Relaxed structures from a DFT study of Sn at the (11-22)[1-100] symmetric tilt grain boundary in hcp Ru

They can include metastable forms and reference structures, such as a clean host or a free molecule. Learned potentials proposed many of the starting structures, and made any amorphous part.

A periodic cell (Ru175Sn), relaxed in r2SCAN with the first 24 atoms held:
176
Lattice="9.3673 5.0477 0 0 10.0955 0 0 0 25.3809" pbc="T T T"
Ru 0.763 2.331 0
Ru 1.579 4.855 0
Ru 6.263 4.855 0
Ru 0.763 7.378 0
Ru 5.446 7.378 0
Ru 1.579 9.902 0
Ru 6.263 9.902 0
Ru 5.446 12.426 0
Ru 3.11 3.063 1.249
Ru 3.916 5.587 1.249
Ru 8.599 5.587 1.249
Ru 3.11 8.111 1.249
Ru 7.793 8.111 1.249
Ru 3.916 10.635 1.249
Ru 8.599 10.635 1.249
Ru 7.793 13.159 1.249
Ru 3.11 3.063 24.132
Ru 3.916 5.587 24.132
Ru 8.599 5.587 24.132
Ru 3.11 8.111 24.132
Ru 7.793 8.111 24.132
Ru 3.916 10.635 24.132
Ru 8.599 10.635 24.132
Ru 7.793 13.159 24.132
Ru 1.579 1.249 2.321
Ru 0.762 3.771 2.323
Ru 5.446 3.771 2.324
Ru 1.579 6.297 2.318
Ru 6.264 6.296 2.319
Ru 0.762 8.818 2.323
Ru 5.447 8.82 2.323
Ru 6.263 11.345 2.32
Ru 3.119 4.496 3.502
Ru 7.803 4.496 3.503
Ru 3.907 7.018 3.5
Ru 8.591 7.018 3.501
Ru 3.118 9.544 3.502
Ru 7.802 9.543 3.503
Ru 3.907 12.066 3.501
Ru 8.59 12.066 3.501
Ru 1.562 2.691 4.618
Ru 0.783 5.216 4.619
Ru 5.466 5.217 4.62
Ru 1.562 7.742 4.619
Ru 6.244 7.741 4.62
Ru 0.782 10.265 4.62
Ru 5.466 10.263 4.621
Ru 6.245 12.786 4.619
Ru 3.905 3.427 5.778
Ru 3.123 5.957 5.775
Ru 7.805 5.955 5.777
Ru 3.907 8.478 5.772
Ru 8.589 8.478 5.777
Ru 3.124 11.001 5.777
Ru 7.806 11.002 5.778
Ru 8.59 13.524 5.777
Ru 0.78 1.617 6.904
Ru 1.565 4.143 6.9
Ru 6.245 4.141 6.905
Ru 0.78 6.668 6.899
Ru 5.464 6.662 6.903
Ru 1.563 9.189 6.896
Ru 6.247 9.187 6.898
Ru 5.465 11.716 6.9
Ru 3.906 4.878 8.05
Ru 3.127 2.358 8.054
Ru 8.585 4.876 8.054
Ru 3.124 7.4 8.056
Ru 7.809 7.405 8.059
Ru 3.901 9.926 8.069
Ru 8.592 9.923 8.056
Ru 7.809 12.451 8.058
Ru 0.777 3.08 9.182
Ru 5.468 3.079 9.187
Ru 1.562 5.602 9.174
Ru 6.254 5.604 9.169
Ru 0.784 8.118 9.174
Ru 5.462 8.12 9.18
Ru 1.57 10.648 9.179
Ru 6.248 10.648 9.177
Ru 3.091 3.822 10.334
Ru 3.925 11.33 10.309
Ru 3.923 6.307 10.367
Ru 8.614 6.325 10.358
Ru 3.111 8.828 10.359
Ru 7.794 8.849 10.361
Ru 8.61 11.372 10.368
Ru 7.796 13.903 10.355
Ru 1.502 1.959 11.435
Ru 0.773 4.513 11.438
Ru 5.494 4.542 11.409
Ru 1.573 7.035 11.433
Ru 6.265 7.042 11.434
Ru 0.759 9.543 11.434
Ru 5.455 9.543 11.444
Ru 6.316 12.064 11.412
Sn 3.95 2.634 12.691
Ru 7.805 5.241 12.691
Ru 3.105 5.288 12.691
Ru 3.924 7.751 12.692
Ru 8.599 7.77 12.692
Ru 3.072 10.193 12.692
Ru 7.798 10.28 12.692
Ru 8.612 12.803 12.692
Ru 1.505 1.96 13.947
Ru 0.772 4.514 13.943
Ru 1.575 7.036 13.948
Ru 6.268 7.044 13.948
Ru 0.759 9.543 13.947
Ru 5.455 9.543 13.938
Ru 5.495 4.541 13.973
Ru 6.317 12.064 13.971
Ru 3.091 3.823 15.049
Ru 3.924 6.306 15.013
Ru 8.616 6.324 15.025
Ru 3.111 8.828 15.024
Ru 7.794 8.849 15.024
Ru 8.61 11.372 15.014
Ru 7.796 13.901 15.03
Ru 3.926 11.328 15.073
Ru 0.776 3.08 16.201
Ru 5.466 3.079 16.195
Ru 1.562 5.602 16.209
Ru 6.254 5.604 16.211
Ru 0.783 8.117 16.208
Ru 5.461 8.12 16.202
Ru 1.57 10.648 16.203
Ru 6.248 10.648 16.206
Ru 3.126 2.359 17.327
Ru 3.907 4.879 17.332
Ru 8.587 4.877 17.326
Ru 3.124 7.4 17.325
Ru 7.809 7.406 17.322
Ru 3.902 9.927 17.312
Ru 8.593 9.925 17.325
Ru 7.808 12.452 17.323
Ru 0.78 1.618 18.479
Ru 1.565 4.144 18.482
Ru 6.246 4.142 18.477
Ru 0.78 6.669 18.483
Ru 5.463 6.663 18.479
Ru 1.563 9.191 18.486
Ru 6.247 9.188 18.484
Ru 5.464 11.717 18.483
Ru 3.906 3.428 19.602
Ru 3.123 5.956 19.606
Ru 7.806 5.954 19.604
Ru 3.907 8.478 19.608
Ru 8.59 8.478 19.603
Ru 3.124 11.001 19.605
Ru 7.806 11 19.603
Ru 8.591 13.523 19.603
Ru 1.562 2.691 20.764
Ru 0.782 5.216 20.763
Ru 5.466 5.216 20.762
Ru 1.563 7.742 20.763
Ru 6.246 7.741 20.763
Ru 0.78 10.264 20.763
Ru 5.466 10.262 20.76
Ru 6.247 12.786 20.764
Ru 3.119 4.497 21.879
Ru 7.803 4.497 21.878
Ru 3.909 7.018 21.881
Ru 8.593 7.02 21.88
Ru 3.12 9.544 21.878
Ru 7.803 9.545 21.878
Ru 3.909 12.067 21.879
Ru 8.592 12.067 21.88
Ru 1.58 1.25 23.059
Ru 0.762 3.773 23.058
Ru 5.446 3.771 23.058
Ru 1.581 6.298 23.061
Ru 6.263 6.298 23.061
Ru 0.762 8.82 23.058
Ru 5.446 8.821 23.058
Ru 6.263 11.347 23.059

A periodic cell (Ru175Sn), relaxed in r2SCAN with the first 24 atoms held:
176
Lattice="9.3673 5.0477 0 0 10.0955 0 0 0 25.3809" pbc="T T T"
Ru 0.763 2.331 0
Ru 1.579 4.855 0
Ru 6.263 4.855 0
Ru 0.763 7.378 0
Ru 5.446 7.378 0
Ru 1.579 9.902 0
Ru 6.263 9.902 0
Ru 5.446 12.426 0
Ru 3.11 3.063 1.249
Ru 3.916 5.587 1.249
Ru 8.599 5.587 1.249
Ru 3.11 8.111 1.249
Ru 7.793 8.111 1.249
Ru 3.916 10.635 1.249
Ru 8.599 10.635 1.249
Ru 7.793 13.159 1.249
Ru 3.11 3.063 24.132
Ru 3.916 5.587 24.132
Ru 8.599 5.587 24.132
Ru 3.11 8.111 24.132
Ru 7.793 8.111 24.132
Ru 3.916 10.635 24.132
Ru 8.599 10.635 24.132
Ru 7.793 13.159 24.132
Ru 1.578 1.25 2.32
Ru 0.761 3.773 2.321
Ru 5.446 3.773 2.322
Ru 1.58 6.296 2.316
Ru 6.263 6.297 2.32
Ru 0.762 8.82 2.321
Ru 5.446 8.82 2.322
Ru 6.262 11.345 2.319
Ru 3.118 4.497 3.502
Ru 7.8 4.497 3.501
Ru 3.904 7.022 3.502
Ru 8.59 7.019 3.5
Ru 3.118 9.545 3.503
Ru 7.801 9.544 3.502
Ru 3.906 12.067 3.501
Ru 8.589 12.071 3.5
Ru 1.56 2.689 4.616
Ru 0.781 5.22 4.613
Ru 5.463 5.219 4.617
Ru 1.561 7.744 4.613
Ru 6.242 7.741 4.619
Ru 0.782 10.266 4.616
Ru 5.465 10.266 4.619
Ru 6.245 12.788 4.619
Ru 3.903 3.432 5.781
Ru 3.121 5.954 5.782
Ru 7.804 5.955 5.78
Ru 3.904 8.479 5.771
Ru 8.588 8.482 5.777
Ru 3.12 11.007 5.776
Ru 7.801 11.008 5.776
Ru 8.588 13.529 5.77
Ru 0.777 1.626 6.888
Ru 1.563 4.148 6.883
Ru 6.243 4.141 6.897
Ru 0.777 6.669 6.897
Ru 5.463 6.669 6.899
Ru 1.557 9.187 6.911
Ru 6.246 9.191 6.896
Ru 5.461 11.716 6.902
Ru 3.907 4.885 8.046
Ru 8.574 9.938 8.046
Ru 3.122 2.359 8.062
Ru 8.587 4.884 8.064
Ru 3.128 7.409 8.06
Ru 7.801 7.411 8.053
Ru 3.901 9.93 8.063
Ru 7.805 12.449 8.059
Ru 0.76 3.116 9.135
Ru 1.576 10.614 9.123
Ru 5.457 3.082 9.18
Ru 1.568 5.596 9.179
Ru 6.259 5.601 9.182
Ru 0.777 8.111 9.175
Ru 5.462 8.126 9.18
Ru 6.245 10.649 9.194
Ru 3.139 3.858 10.33
Ru 8.533 6.294 10.333
Ru 3.961 11.353 10.324
Ru 3.927 6.333 10.365
Ru 3.106 8.835 10.37
Ru 7.796 8.845 10.363
Ru 8.594 11.379 10.353
Ru 7.782 13.885 10.368
Ru 0.723 4.582 11.422
Ru 1.584 7.028 11.443
Ru 6.264 7.035 11.446
Ru 5.449 9.545 11.447
Ru 6.25 12.075 11.444
Sn 1.553 1.978 11.453
Ru 5.453 4.512 11.451
Ru 0.766 9.48 11.453
Ru 3.965 2.713 12.744
Ru 3.109 5.232 12.684
Ru 7.788 5.227 12.693
Ru 3.933 7.739 12.707
Ru 8.584 7.76 12.725
Ru 3.153 10.241 12.728
Ru 7.779 10.28 12.695
Ru 8.592 12.795 12.711
Ru 0.773 4.507 13.945
Ru 5.473 4.512 13.949
Ru 1.58 7.024 13.95
Ru 0.777 9.537 13.943
Ru 1.592 1.987 14.042
Ru 6.274 7.032 13.951
Ru 5.451 9.546 13.953
Ru 6.272 12.077 13.954
Ru 3.123 3.807 15.037
Ru 3.928 6.318 15.024
Ru 8.612 6.314 15.022
Ru 3.112 8.83 15.033
Ru 7.793 8.85 15.039
Ru 3.927 11.368 15.025
Ru 8.613 11.362 15.022
Ru 7.795 13.889 15.031
Ru 0.777 3.082 16.224
Ru 5.467 3.074 16.207
Ru 1.571 5.596 16.207
Ru 6.254 5.596 16.209
Ru 0.784 8.12 16.204
Ru 5.465 8.119 16.207
Ru 1.567 10.644 16.21
Ru 6.255 10.642 16.209
Ru 3.128 2.354 17.326
Ru 3.909 4.875 17.326
Ru 8.593 4.876 17.326
Ru 3.128 7.4 17.325
Ru 7.81 7.4 17.324
Ru 3.91 9.923 17.33
Ru 8.591 9.918 17.322
Ru 7.812 12.452 17.324
Ru 0.784 1.614 18.485
Ru 1.568 4.14 18.491
Ru 6.25 4.139 18.485
Ru 0.783 6.663 18.483
Ru 5.466 6.662 18.484
Ru 1.567 9.186 18.488
Ru 6.25 9.187 18.486
Ru 5.468 11.71 18.483
Ru 3.911 3.427 19.605
Ru 3.125 5.954 19.607
Ru 7.808 5.951 19.605
Ru 3.909 8.474 19.604
Ru 8.592 8.475 19.606
Ru 3.125 10.999 19.605
Ru 7.809 10.999 19.603
Ru 8.592 13.521 19.604
Ru 1.565 2.69 20.766
Ru 0.782 5.214 20.764
Ru 5.467 5.215 20.764
Ru 1.565 7.737 20.767
Ru 6.248 7.737 20.765
Ru 0.783 10.26 20.763
Ru 5.466 10.262 20.764
Ru 6.249 12.785 20.765
Ru 3.122 4.496 21.88
Ru 7.805 4.496 21.879
Ru 3.91 7.018 21.882
Ru 8.594 7.018 21.88
Ru 3.121 9.543 21.88
Ru 7.804 9.544 21.88
Ru 3.909 12.066 21.88
Ru 8.593 12.067 21.881
Ru 1.581 1.249 23.06
Ru 0.763 3.772 23.059
Ru 5.446 3.772 23.059
Ru 1.581 6.297 23.06
Ru 6.265 6.297 23.06
Ru 0.763 8.819 23.06
Ru 5.447 8.819 23.059
Ru 6.265 11.345 23.061

A periodic cell (Ru175Sn), relaxed in r2SCAN with the first 24 atoms held:
176
Lattice="9.3673 5.0477 0 0 10.0955 0 0 0 25.3809" pbc="T T T"
Ru 0.763 2.331 0
Ru 1.579 4.855 0
Ru 6.263 4.855 0
Ru 0.763 7.378 0
Ru 5.446 7.378 0
Ru 1.579 9.902 0
Ru 6.263 9.902 0
Ru 5.446 12.426 0
Ru 3.11 3.063 1.249
Ru 3.916 5.587 1.249
Ru 8.599 5.587 1.249
Ru 3.11 8.111 1.249
Ru 7.793 8.111 1.249
Ru 3.916 10.635 1.249
Ru 8.599 10.635 1.249
Ru 7.793 13.159 1.249
Ru 3.11 3.063 24.132
Ru 3.916 5.587 24.132
Ru 8.599 5.587 24.132
Ru 3.11 8.111 24.132
Ru 7.793 8.111 24.132
Ru 3.916 10.635 24.132
Ru 8.599 10.635 24.132
Ru 7.793 13.159 24.132
Ru 1.579 1.25 2.32
Ru 0.763 3.772 2.323
Ru 5.448 3.773 2.322
Ru 1.579 6.301 2.32
Ru 6.263 6.299 2.322
Ru 0.762 8.821 2.322
Ru 5.446 8.82 2.324
Ru 6.264 11.343 2.319
Ru 3.119 4.499 3.498
Ru 7.802 4.497 3.502
Ru 3.908 7.022 3.498
Ru 8.59 7.019 3.5
Ru 3.12 9.544 3.499
Ru 7.803 9.544 3.502
Ru 3.908 12.063 3.499
Ru 8.592 12.066 3.501
Ru 1.562 2.695 4.618
Ru 0.781 5.222 4.616
Ru 5.466 5.214 4.624
Ru 1.562 7.741 4.614
Ru 6.244 7.739 4.614
Ru 0.784 10.264 4.621
Ru 5.466 10.268 4.617
Ru 6.246 12.788 4.623
Ru 3.911 3.437 5.76
Ru 3.123 5.954 5.779
Ru 7.806 5.959 5.774
Ru 3.903 8.474 5.789
Ru 8.593 8.48 5.774
Ru 3.124 11.009 5.768
Ru 7.807 11.004 5.779
Ru 8.591 13.525 5.775
Ru 0.778 1.626 6.9
Ru 6.255 4.146 6.888
Ru 1.555 4.155 6.892
Ru 0.784 6.661 6.904
Ru 5.468 6.664 6.903
Ru 1.567 9.192 6.904
Ru 6.247 9.19 6.902
Ru 5.466 11.716 6.904
Ru 3.112 2.39 8.008
Ru 3.914 9.898 8.011
Ru 3.905 4.868 8.071
Ru 8.598 4.88 8.059
Ru 3.129 7.396 8.065
Ru 7.813 7.403 8.06
Ru 8.586 9.926 8.069
Ru 7.809 12.455 8.058
Ru 0.79 3.075 9.183
Ru 5.495 3.12 9.152
Ru 1.563 5.609 9.176
Ru 6.256 5.608 9.181
Ru 0.775 8.119 9.188
Ru 5.465 8.11 9.185
Ru 1.523 10.634 9.166
Ru 6.288 10.621 9.165
Ru 3.076 3.863 10.362
Ru 3.934 6.312 10.369
Ru 8.611 6.321 10.362
Ru 3.107 8.77 10.392
Ru 7.798 8.837 10.364
Sn 3.916 11.37 10.389
Ru 8.602 11.367 10.367
Ru 7.797 13.893 10.367
Ru 0.766 4.509 11.443
Ru 5.453 4.503 11.446
Ru 6.273 7.01 11.449
Ru 0.772 9.546 11.443
Ru 1.505 1.971 11.474
Ru 1.571 7.028 11.46
Ru 5.515 9.472 11.47
Ru 6.334 12.108 11.484
Ru 3.11 5.235 12.699
Ru 7.795 5.229 12.707
Ru 3.929 7.76 12.696
Ru 8.614 7.755 12.695
Ru 7.791 10.28 12.714
Ru 8.607 12.799 12.688
Ru 3.917 2.728 12.775
Ru 3.092 10.245 12.766
Ru 0.768 4.508 13.948
Ru 1.571 7.022 13.95
Ru 6.261 7.029 13.95
Ru 1.584 1.987 13.962
Ru 5.463 4.511 13.954
Ru 0.759 9.55 13.956
Ru 5.439 9.548 13.961
Ru 6.251 12.078 13.967
Ru 3.111 3.798 15.027
Ru 3.928 6.321 15.038
Ru 8.601 6.316 15.03
Ru 3.104 8.841 15.029
Ru 7.794 8.837 15.023
Ru 3.92 11.366 15.036
Ru 8.61 11.364 15.033
Ru 7.787 13.891 15.026
Ru 0.774 3.073 16.206
Ru 5.462 3.076 16.215
Ru 1.567 5.594 16.206
Ru 6.253 5.598 16.208
Ru 0.775 8.12 16.207
Ru 5.462 8.118 16.208
Ru 1.563 10.644 16.211
Ru 6.251 10.639 16.21
Ru 3.122 2.352 17.326
Ru 3.902 4.878 17.327
Ru 8.588 4.876 17.325
Ru 3.122 7.398 17.326
Ru 7.806 7.402 17.325
Ru 3.903 9.924 17.331
Ru 8.587 9.928 17.325
Ru 7.807 12.449 17.325
Ru 0.779 1.616 18.484
Ru 1.563 4.14 18.484
Ru 6.248 4.139 18.485
Ru 0.78 6.663 18.484
Ru 5.463 6.665 18.485
Ru 1.562 9.185 18.483
Ru 6.246 9.187 18.485
Ru 5.462 11.712 18.485
Ru 3.906 3.429 19.606
Ru 3.122 5.952 19.606
Ru 7.806 5.953 19.604
Ru 3.905 8.475 19.605
Ru 8.59 8.475 19.605
Ru 3.122 10.999 19.605
Ru 7.805 10.999 19.604
Ru 8.589 13.524 19.605
Ru 1.562 2.69 20.764
Ru 0.781 5.214 20.764
Ru 5.465 5.214 20.765
Ru 1.562 7.738 20.766
Ru 6.246 7.738 20.765
Ru 0.781 10.262 20.764
Ru 5.464 10.262 20.765
Ru 6.246 12.786 20.765
Ru 3.119 4.496 21.879
Ru 7.802 4.496 21.879
Ru 3.908 7.019 21.881
Ru 8.592 7.02 21.881
Ru 3.119 9.543 21.879
Ru 7.803 9.544 21.879
Ru 3.908 12.066 21.881
Ru 8.592 12.067 21.88
Ru 1.58 1.249 23.061
Ru 0.762 3.772 23.059
Ru 5.446 3.772 23.059
Ru 1.581 6.297 23.06
Ru 6.263 6.298 23.061
Ru 0.762 8.82 23.059
Ru 5.445 8.819 23.059
Ru 6.264 11.344 23.06

A periodic cell (Ru175Sn), relaxed in r2SCAN with the first 24 atoms held:
176
Lattice="9.3673 5.0477 0 0 10.0955 0 0 0 25.3809" pbc="T T T"
Ru 0.763 2.331 0
Ru 1.579 4.855 0
Ru 6.263 4.855 0
Ru 0.763 7.378 0
Ru 5.446 7.378 0
Ru 1.579 9.902 0
Ru 6.263 9.902 0
Ru 5.446 12.426 0
Ru 3.11 3.063 1.249
Ru 3.916 5.587 1.249
Ru 8.599 5.587 1.249
Ru 3.11 8.111 1.249
Ru 7.793 8.111 1.249
Ru 3.916 10.635 1.249
Ru 8.599 10.635 1.249
Ru 7.793 13.159 1.249
Ru 3.11 3.063 24.132
Ru 3.916 5.587 24.132
Ru 8.599 5.587 24.132
Ru 3.11 8.111 24.132
Ru 7.793 8.111 24.132
Ru 3.916 10.635 24.132
Ru 8.599 10.635 24.132
Ru 7.793 13.159 24.132
Ru 1.579 1.249 2.315
Ru 0.761 3.766 2.32
Ru 5.447 3.772 2.324
Ru 1.579 6.298 2.313
Ru 6.261 6.297 2.318
Ru 0.761 8.823 2.318
Ru 5.445 8.819 2.323
Ru 6.263 11.345 2.318
Ru 3.12 4.499 3.503
Ru 7.803 4.498 3.499
Ru 3.91 7.022 3.5
Ru 8.591 7.022 3.499
Ru 3.118 9.545 3.499
Ru 7.802 9.546 3.506
Ru 3.905 12.066 3.504
Ru 8.587 12.064 3.505
Ru 1.558 2.7 4.608
Ru 0.776 5.226 4.6
Ru 5.464 5.218 4.617
Ru 1.562 7.739 4.616
Ru 6.245 7.741 4.618
Ru 0.786 10.259 4.633
Ru 5.466 10.264 4.617
Ru 6.244 12.792 4.616
Ru 3.911 3.437 5.776
Ru 3.135 5.969 5.771
Ru 7.808 5.958 5.782
Ru 3.903 8.474 5.781
Ru 8.588 8.484 5.781
Ru 3.118 11.009 5.786
Ru 7.796 11.012 5.767
Ru 8.585 13.525 5.78
Ru 1.584 4.184 6.839
Ru 0.769 1.585 6.853
Ru 6.244 4.143 6.904
Ru 0.781 6.658 6.911
Ru 5.467 6.667 6.916
Ru 1.561 9.181 6.907
Ru 6.245 9.195 6.896
Ru 5.452 11.715 6.906
Ru 3.182 2.339 8.049
Ru 7.756 7.38 8.032
Ru 8.551 9.981 8.03
Ru 3.896 4.876 8.067
Ru 8.587 4.871 8.077
Ru 3.133 7.415 8.06
Ru 3.911 9.914 8.073
Ru 7.801 12.469 8.068
Sn 0.762 3.065 9.166
Ru 5.456 3.071 9.194
Ru 6.248 5.588 9.192
Ru 1.586 5.663 9.181
Ru 0.766 8.117 9.191
Ru 5.469 8.117 9.191
Ru 1.589 10.569 9.203
Ru 6.246 10.646 9.189
Ru 3.154 3.79 10.393
Ru 3.922 6.316 10.366
Ru 8.567 6.256 10.409
Ru 3.112 8.829 10.384
Ru 7.739 8.862 10.409
Ru 3.921 11.36 10.38
Ru 8.608 11.364 10.373
Ru 7.785 13.867 10.379
Ru 5.457 9.539 11.446
Ru 1.586 1.965 11.503
Ru 0.753 4.506 11.502
Ru 5.437 4.499 11.451
Ru 1.571 7.029 11.457
Ru 6.251 7.016 11.464
Ru 0.766 9.556 11.458
Ru 6.257 12.066 11.454
Ru 3.935 2.703 12.711
Ru 3.112 5.228 12.704
Ru 7.787 5.228 12.712
Ru 3.919 7.762 12.702
Ru 8.602 7.75 12.713
Ru 3.106 10.277 12.716
Ru 7.784 10.277 12.704
Ru 8.605 12.799 12.708
Ru 1.577 1.975 13.97
Ru 0.769 4.508 13.963
Ru 5.46 4.502 13.953
Ru 1.576 7.023 13.953
Ru 6.258 7.028 13.955
Ru 0.775 9.546 13.958
Ru 5.449 9.55 13.953
Ru 6.265 12.072 13.955
Ru 3.108 3.794 15.03
Ru 3.924 6.314 15.029
Ru 8.608 6.315 15.03
Ru 3.104 8.837 15.028
Ru 7.792 8.84 15.03
Ru 3.925 11.364 15.033
Ru 8.608 11.37 15.037
Ru 7.792 13.884 15.028
Ru 0.781 3.07 16.203
Ru 5.463 3.071 16.207
Ru 1.569 5.596 16.215
Ru 6.25 5.593 16.209
Ru 0.78 8.116 16.208
Ru 5.462 8.118 16.207
Ru 1.566 10.638 16.216
Ru 6.251 10.64 16.208
Ru 3.125 2.35 17.324
Ru 3.905 4.875 17.324
Ru 8.589 4.873 17.326
Ru 3.127 7.402 17.326
Ru 7.809 7.398 17.323
Ru 3.907 9.923 17.325
Ru 8.589 9.923 17.326
Ru 7.807 12.446 17.326
Ru 0.779 1.613 18.486
Ru 1.564 4.137 18.484
Ru 6.248 4.137 18.485
Ru 0.78 6.66 18.486
Ru 5.465 6.662 18.483
Ru 1.564 9.184 18.486
Ru 6.248 9.185 18.484
Ru 5.464 11.71 18.484
Ru 3.907 3.426 19.605
Ru 3.123 5.951 19.604
Ru 7.807 5.951 19.605
Ru 3.907 8.473 19.606
Ru 8.59 8.474 19.605
Ru 3.123 10.998 19.604
Ru 7.806 10.998 19.604
Ru 8.591 13.521 19.605
Ru 1.563 2.69 20.765
Ru 0.782 5.213 20.764
Ru 5.465 5.213 20.764
Ru 1.563 7.736 20.766
Ru 6.247 7.737 20.765
Ru 0.782 10.261 20.763
Ru 5.465 10.261 20.763
Ru 6.247 12.785 20.766
Ru 3.119 4.495 21.88
Ru 7.803 4.495 21.879
Ru 3.909 7.018 21.881
Ru 8.593 7.018 21.881
Ru 3.119 9.543 21.88
Ru 7.803 9.543 21.88
Ru 3.909 12.065 21.88
Ru 8.592 12.067 21.88
Ru 1.58 1.249 23.06
Ru 0.762 3.771 23.059
Ru 5.446 3.771 23.06
Ru 1.579 6.297 23.061
Ru 6.264 6.297 23.06
Ru 0.762 8.82 23.059
Ru 5.446 8.819 23.058
Ru 6.264 11.344 23.061

A slab (Ru176Sn, net moment 0.1 μB), relaxed in r2SCAN with the first 24 atoms held:
177
Lattice="9.3673 5.0477 0 0 10.0955 0 0 0 36.82" pbc="T T F"
Ru 3.11 3.058 16.586
Ru 3.917 5.582 16.586
Ru 8.601 5.582 16.586
Ru 3.11 8.106 16.586
Ru 7.793 8.106 16.586
Ru 3.917 10.629 16.586
Ru 8.601 10.63 16.586
Ru 7.793 13.153 16.586
Ru 0.765 2.327 17.836
Ru 1.579 4.851 17.836
Ru 6.262 4.851 17.836
Ru 0.765 7.375 17.836
Ru 5.448 7.375 17.836
Ru 1.579 9.899 17.836
Ru 6.262 9.899 17.836
Ru 5.448 12.423 17.836
Ru 3.112 3.066 19.086
Ru 3.915 5.59 19.086
Ru 8.599 5.59 19.086
Ru 3.112 8.114 19.086
Ru 7.795 8.114 19.086
Ru 3.915 10.637 19.086
Ru 8.599 10.637 19.086
Ru 7.795 13.161 19.086
Sn 3.121 10.259 5.138
Ru 5.479 9.537 6.449
Ru 1.519 2.041 6.454
Ru 0.796 4.507 6.495
Ru 5.485 4.512 6.499
Ru 1.545 6.998 6.49
Ru 6.232 7.032 6.492
Ru 0.786 9.54 6.481
Ru 6.231 12.107 6.482
Ru 3.135 3.799 7.476
Ru 3.885 6.316 7.476
Ru 8.577 6.326 7.456
Ru 3.142 8.826 7.481
Ru 7.833 8.858 7.471
Ru 3.921 11.402 7.522
Ru 8.568 11.383 7.474
Ru 7.818 13.9 7.472
Ru 1.575 5.58 8.649
Ru 6.264 5.588 8.647
Ru 0.775 8.106 8.632
Ru 5.446 8.107 8.634
Ru 1.574 10.636 8.625
Ru 6.259 10.637 8.623
Ru 0.754 3.067 8.667
Ru 5.457 3.07 8.655
Ru 3.122 2.362 9.776
Ru 3.898 4.883 9.763
Ru 8.582 4.881 9.755
Ru 3.13 7.4 9.777
Ru 7.816 7.405 9.759
Ru 3.888 9.931 9.757
Ru 8.579 9.927 9.759
Ru 7.811 12.452 9.763
Ru 0.78 1.605 10.924
Ru 1.561 4.132 10.935
Ru 6.25 4.133 10.934
Ru 0.777 6.657 10.935
Ru 5.462 6.656 10.933
Ru 1.565 9.178 10.922
Ru 6.246 9.178 10.922
Ru 5.463 11.701 10.926
Ru 3.905 3.429 12.056
Ru 3.119 5.952 12.054
Ru 7.807 5.951 12.052
Ru 3.908 8.473 12.057
Ru 8.588 8.474 12.053
Ru 3.122 10.999 12.054
Ru 7.803 10.997 12.052
Ru 8.587 13.521 12.052
Ru 1.559 2.684 13.21
Ru 0.781 5.208 13.209
Ru 5.467 5.21 13.211
Ru 1.56 7.734 13.211
Ru 6.245 7.732 13.208
Ru 0.782 10.256 13.208
Ru 5.466 10.256 13.207
Ru 6.244 12.78 13.209
Ru 3.118 4.49 14.334
Ru 7.802 4.49 14.332
Ru 3.909 7.013 14.334
Ru 8.593 7.011 14.333
Ru 3.12 9.537 14.33
Ru 7.802 9.538 14.332
Ru 3.91 12.059 14.333
Ru 8.592 12.062 14.333
Ru 1.579 1.245 15.512
Ru 0.764 3.768 15.512
Ru 5.448 3.768 15.511
Ru 1.579 6.293 15.513
Ru 6.264 6.293 15.514
Ru 0.764 8.816 15.511
Ru 5.448 8.815 15.512
Ru 6.263 11.34 15.513
Ru 1.581 1.253 20.162
Ru 0.762 3.777 20.163
Ru 5.446 3.777 20.164
Ru 1.581 6.301 20.162
Ru 6.264 6.301 20.163
Ru 0.762 8.824 20.164
Ru 5.446 8.824 20.164
Ru 6.264 11.349 20.162
Ru 3.121 4.497 21.344
Ru 7.805 4.497 21.344
Ru 3.908 7.02 21.343
Ru 8.591 7.02 21.343
Ru 3.121 9.545 21.344
Ru 7.805 9.545 21.344
Ru 3.908 12.068 21.343
Ru 8.592 12.068 21.343
Ru 1.563 2.692 22.461
Ru 0.782 5.216 22.462
Ru 5.466 5.217 22.462
Ru 1.563 7.74 22.461
Ru 6.247 7.74 22.461
Ru 0.782 10.264 22.462
Ru 5.466 10.264 22.462
Ru 6.247 12.787 22.461
Ru 3.906 3.426 23.619
Ru 3.122 5.95 23.62
Ru 7.806 5.95 23.62
Ru 3.906 8.474 23.618
Ru 8.59 8.474 23.619
Ru 3.122 10.998 23.62
Ru 7.806 10.998 23.62
Ru 8.59 13.522 23.619
Ru 0.784 1.63 24.754
Ru 1.56 4.154 24.753
Ru 6.243 4.154 24.753
Ru 0.784 6.678 24.754
Ru 5.467 6.678 24.754
Ru 1.56 9.201 24.753
Ru 6.243 9.201 24.753
Ru 5.467 11.725 24.754
Ru 3.12 2.343 25.89
Ru 3.908 4.867 25.89
Ru 8.592 4.867 25.89
Ru 3.12 7.391 25.89
Ru 7.804 7.391 25.89
Ru 3.908 9.915 25.89
Ru 8.592 9.915 25.89
Ru 7.804 12.439 25.89
Ru 0.791 3.09 27.051
Ru 5.474 3.09 27.051
Ru 1.554 5.614 27.052
Ru 6.238 5.614 27.052
Ru 0.791 8.137 27.051
Ru 5.474 8.137 27.05
Ru 1.554 10.661 27.052
Ru 6.238 10.662 27.052
Ru 3.105 3.792 28.171
Ru 3.923 6.317 28.172
Ru 8.607 6.317 28.172
Ru 3.105 8.84 28.171
Ru 7.789 8.84 28.171
Ru 3.923 11.365 28.172
Ru 8.607 11.365 28.172
Ru 7.789 13.888 28.171
Ru 1.546 2.012 29.343
Ru 0.8 4.536 29.342
Ru 5.484 4.536 29.342
Ru 1.546 7.059 29.343
Ru 6.229 7.059 29.343
Ru 0.8 9.584 29.342
Ru 5.484 9.584 29.342
Ru 6.229 12.107 29.343
Ru 3.881 2.728 30.319
Ru 3.148 5.247 30.32
Ru 7.831 5.247 30.32
Ru 3.881 7.775 30.319
Ru 8.564 7.775 30.319
Ru 3.148 10.295 30.32
Ru 7.831 10.295 30.32
Ru 8.564 12.823 30.319
